Relaxed structures from a DFT study of interstitial H in amorphous In-Ga-Zn oxide (In:Ga:Zn = 1:4:1)

They can include metastable forms and reference structures, such as a clean host or a free molecule. Learned potentials proposed many of the starting structures, and made any amorphous part.

A periodic cell (Ga48HIn12O102Zn12, charge -1), relaxed in r2SCAN:
175
Lattice="12.9088 0 0 0 12.9088 0 0 0 12.9088" pbc="T T T"
In 2.968 10.218 0.042
In 1.242 0.06 0.236
O 8.114 1.503 0.195
O 10.756 9.441 0.37
O 4.946 10.98 0.404
Ga 7.398 4.1 0.561
O 6.815 5.912 0.612
O 12.485 1.231 0.69
O 0.244 3.636 0.938
Ga 6.247 9.758 0.868
Ga 4.565 12.728 0.938
Zn 10.894 0.138 1.038
Ga 0.75 5.404 1.147
O 7.848 10.721 1.072
O 12.851 11.422 1.106
O 10.199 2.143 1.251
Ga 8.892 6.625 1.305
O 4.203 6.663 1.424
O 2.805 12.335 1.397
In 11.87 8.023 1.526
O 8.944 4.784 1.62
O 3.886 2.877 1.65
O 2.393 9.608 1.936
Ga 11.859 2.676 1.975
O 7.019 2.947 1.989
Ga 8.562 1.798 2.104
Ga 5.982 6.971 2.099
O 0.503 6.846 2.229
O 7.698 7.745 2.17
O 5.394 8.856 2.288
O 10.27 7.141 2.435
Ga 0.824 10.518 2.493
O 4.994 0.408 2.614
O 9.346 12.836 2.651
O 1.748 4.744 2.839
Ga 8.45 11.118 2.845
Ga 2.583 3.136 2.895
In 5.397 2.47 3.111
O 11.423 4.116 3.105
Zn 3.543 5.726 3.056
Ga 3.657 8.918 3.053
O 12.72 9.16 3.163
Ga 9.588 4.345 3.319
O 1.861 1.558 3.418
Zn 2.925 12.793 3.399
O 11.898 1.352 3.463
O 5.509 6.042 3.605
O 8.994 2.591 3.777
O 2.847 7.415 3.826
O 9.455 9.982 3.823
O 6.916 11.148 3.841
O 1.382 11.6 3.838
Ga 0.84 7.721 3.884
In 9.006 7.901 3.972
Ga 10.583 0.212 4.131
O 3.971 3.728 4.12
Zn 0.044 4.747 4.149
Zn 5.745 12.531 4.243
O 8.87 5.679 4.413
O 4.228 10.039 4.383
Zn 6.138 9.506 4.488
Ga 0.447 1.563 4.593
O 11.498 11.603 4.572
O 6.238 1.458 4.821
O 12.754 6.475 4.875
O 7.166 8.005 5.073
O 3.974 12.69 5.179
O 0.497 3.236 5.326
Ga 5.992 6.574 5.305
Ga 0.385 11.412 5.401
O 10.413 8.309 5.541
O 1.415 8.51 5.511
Ga 10.608 10.175 5.5
O 9.688 0.552 5.68
In 8.073 1.871 5.691
Ga 3.939 4.315 5.908
Ga 2.872 7.396 5.899
Ga 3.571 10.97 5.851
O 0.473 0.334 5.963
O 4.692 7.658 6.057
O 5.625 4.976 6.24
Ga 8.902 5.384 6.216
O 2.602 5.563 6.237
Ga 11.646 7.131 6.15
Zn 4.466 1.297 6.379
O 8.258 3.704 6.512
O 12.355 10.194 6.481
O 1.909 10.931 6.559
O 3.144 2.855 6.697
O 10.611 5.695 6.683
Ga 1.377 3.401 6.944
O 9.513 10.849 6.905
O 4.868 10.387 7.037
Ga 0.981 9.335 7.233
O 5.883 2.476 7.388
O 7.66 6.082 7.431
Ga 9.893 12.605 7.421
Ga 6.743 4.169 7.641
Zn 5.288 8.551 7.643
O 2.391 7.983 7.73
Ga 0.349 0.391 7.802
O 12.454 7.591 7.796
O 0.34 4.625 7.869
O 8.578 1.023 7.96
O 4.539 0.219 8.143
O 0.878 2.12 8.245
Zn 11.297 4.777 8.154
O 11.533 0.021 8.253
In 1.446 6.231 8.396
Ga 5.09 11.436 8.543
O 10.99 2.952 8.576
In 8.599 10.09 8.747
O 9.511 8.132 8.826
O 6.949 8.707 8.818
O 6.916 11.504 8.782
Ga 5.238 1.744 8.93
Ga 7.946 7.118 8.908
Ga 9.296 2.411 8.985
O 8.155 3.797 9.101
O 1.195 9.79 9.12
O 1.491 12.661 9.099
Ga 11.223 7.547 9.195
O 5.753 4.52 9.274
O 4.654 7.606 9.292
O 2.932 5.05 9.388
O 9.419 11.92 9.389
Ga 12.568 2.805 9.502
H 3.458 3.254 9.453
Ga 4.553 5.82 9.714
Ga 7.79 12.884 9.667
O 3.686 2.346 9.758
O 10.944 5.807 9.752
In 2.866 8.702 9.777
O 4.367 10.329 9.853
Zn 2.064 1.262 10.149
O 6.628 1.44 10.082
Ga 1.031 11.253 10.146
O 1.315 7.196 10.261
Zn 5.782 9.18 10.445
O 7.438 6.242 10.489
In 10.993 12.818 10.46
O 9.428 1.465 10.604
Ga 7.185 4.254 10.581
O 12.498 1.348 10.687
O 0.507 3.841 10.764
O 11.54 8.281 10.847
O 12.283 11.232 10.962
O 8.785 9.822 11.142
Zn 2.209 4.612 11.191
O 7.351 12.37 11.49
O 4.807 6.12 11.561
In 10.591 5.315 11.745
Ga 0.262 7.474 11.703
O 1.992 11.527 11.71
Ga 9.957 8.607 11.816
O 8.662 4.126 11.941
O 3.349 8.515 11.888
Ga 6.657 1.237 11.97
O 1.865 1.707 12.047
O 11.148 3.335 11.957
O 6.262 3.393 12.035
Ga 6.498 6.831 11.959
Ga 9.566 2.426 12.243
Ga 0.033 2.617 12.188
O 6.339 8.641 12.248
Ga 8.591 11.294 12.293
In 3.891 3.025 12.43
O 9.354 6.971 12.44
O 10.227 12.13 12.448
O 4.926 1.033 12.546
Ga 12.201 10.381 12.579
O 1.868 5.992 12.652
Ga 3.493 6.852 12.686
O 12.17 6.31 12.819
O 0.506 8.96 12.791

A periodic cell (Ga48HIn12O102Zn12, charge -1), relaxed in HSE06:
175
Lattice="12.9088 0 0 0 12.9088 0 0 0 12.9088" pbc="T T T"
In 3.031 10.265 0.013
In 1.238 0.047 0.214
O 8.137 1.519 0.19
O 10.748 9.437 0.376
O 4.983 11 0.419
Ga 7.424 4.101 0.555
O 6.801 5.896 0.617
O 12.503 1.226 0.701
O 0.254 3.633 0.931
Ga 6.264 9.755 0.879
Zn 10.9 0.15 1.022
Ga 4.574 12.742 0.963
Ga 0.742 5.396 1.119
O 7.863 10.713 1.078
O 12.866 11.416 1.088
O 10.225 2.142 1.234
Ga 8.901 6.637 1.307
O 4.203 6.733 1.391
O 2.809 12.335 1.352
In 11.885 8.018 1.524
O 8.966 4.802 1.612
O 3.959 2.914 1.68
O 2.428 9.639 1.889
Ga 11.879 2.671 1.973
O 7.062 2.949 1.985
Ga 8.601 1.819 2.106
Ga 5.972 6.963 2.098
O 7.688 7.718 2.179
O 0.469 6.788 2.252
O 5.412 8.87 2.31
O 10.267 7.177 2.43
Ga 0.858 10.521 2.461
O 4.916 0.396 2.664
O 9.363 12.844 2.662
O 1.817 4.726 2.841
Ga 2.663 3.125 2.94
Ga 8.459 11.129 2.851
Zn 3.481 5.812 2.988
Ga 3.657 8.957 3.043
In 5.461 2.444 3.12
O 11.463 4.127 3.08
O 12.766 9.154 3.128
Ga 9.64 4.381 3.302
O 1.87 1.565 3.416
Zn 2.939 12.805 3.397
O 11.916 1.353 3.461
O 5.431 6.035 3.587
O 9.076 2.628 3.752
O 2.815 7.477 3.804
O 9.439 9.982 3.839
O 6.913 11.155 3.816
O 1.403 11.593 3.821
Ga 0.828 7.718 3.89
In 9.007 7.9 3.979
Ga 10.619 0.2 4.124
Zn 0.082 4.762 4.131
O 4.027 3.545 4.208
Zn 5.768 12.551 4.286
O 8.91 5.682 4.419
Zn 6.152 9.498 4.418
O 4.234 10.062 4.379
Ga 0.461 1.57 4.589
O 11.511 11.582 4.552
O 6.446 1.422 4.686
O 12.729 6.478 4.872
O 7.14 7.97 5.035
O 3.998 12.705 5.237
O 0.491 3.239 5.317
Ga 5.939 6.569 5.282
Ga 0.398 11.408 5.383
O 10.418 8.31 5.534
O 1.392 8.473 5.539
Ga 10.614 10.172 5.502
In 8.177 1.9 5.619
O 9.755 0.568 5.684
Ga 3.942 4.277 5.916
Ga 2.851 7.372 5.913
Ga 3.585 10.967 5.856
O 0.473 0.33 5.955
O 4.666 7.663 6.051
O 5.614 4.984 6.239
Ga 8.89 5.381 6.221
O 2.616 5.54 6.163
Ga 11.636 7.122 6.161
Zn 4.252 1.268 6.508
O 8.232 3.702 6.501
O 12.36 10.206 6.473
O 1.914 10.914 6.528
O 10.586 5.708 6.714
O 3.082 2.875 6.756
Ga 1.325 3.431 6.949
O 9.511 10.852 6.902
O 4.843 10.388 7.072
Ga 0.975 9.335 7.227
O 5.8 2.476 7.373
O 7.66 6.069 7.443
Ga 9.89 12.603 7.418
Ga 6.715 4.147 7.627
Zn 5.272 8.548 7.637
O 2.374 7.955 7.745
Ga 0.317 0.407 7.791
O 0.33 4.694 7.828
O 12.423 7.609 7.806
O 8.585 1.004 7.964
O 4.501 0.209 8.229
O 0.797 2.143 8.228
Zn 11.302 4.785 8.172
O 11.517 0.016 8.261
In 1.417 6.25 8.454
O 10.961 2.971 8.607
Ga 5.082 11.428 8.574
In 8.584 10.087 8.73
O 9.486 8.138 8.829
O 6.941 8.705 8.812
O 6.909 11.499 8.788
Ga 5.247 1.749 8.945
Ga 7.929 7.114 8.907
Ga 9.276 2.394 8.989
O 8.115 3.762 9.093
O 1.222 9.816 9.095
O 1.456 12.687 9.094
Ga 11.193 7.556 9.194
O 5.748 4.542 9.268
O 4.642 7.616 9.295
H 3.459 3.262 9.439
O 2.916 5.08 9.408
O 9.41 11.893 9.395
Ga 12.515 2.75 9.542
O 3.681 2.357 9.732
Ga 4.543 5.83 9.716
Ga 7.793 12.869 9.668
O 10.943 5.821 9.768
In 2.863 8.717 9.774
O 4.369 10.327 9.884
Zn 2.085 1.268 10.146
O 6.63 1.422 10.088
Ga 1.016 11.264 10.129
O 1.294 7.24 10.277
Zn 5.782 9.16 10.444
O 7.426 6.248 10.498
In 10.974 12.782 10.462
O 9.43 1.454 10.603
Ga 7.182 4.268 10.573
O 12.452 1.311 10.716
O 0.52 3.792 10.747
O 11.514 8.288 10.844
O 12.278 11.207 10.957
Zn 2.226 4.556 11.207
O 8.769 9.812 11.159
O 7.37 12.372 11.496
O 4.79 6.142 11.557
In 10.588 5.312 11.745
Ga 0.216 7.485 11.694
O 1.975 11.508 11.695
Ga 9.945 8.608 11.831
O 11.159 3.34 11.943
O 8.677 4.13 11.93
O 3.311 8.541 11.879
Ga 6.687 1.23 11.974
O 1.844 1.681 12.035
O 6.287 3.405 12.032
Ga 6.482 6.82 11.974
Ga 9.58 2.43 12.226
Ga 0.043 2.601 12.195
O 6.321 8.629 12.266
Ga 8.596 11.283 12.298
O 9.36 6.966 12.446
O 10.23 12.119 12.448
In 3.945 3.049 12.472
O 4.972 1.049 12.592
Ga 12.194 10.37 12.582
O 1.882 5.966 12.651
Ga 3.468 6.88 12.663
O 12.168 6.295 12.805
O 0.45 8.922 12.829
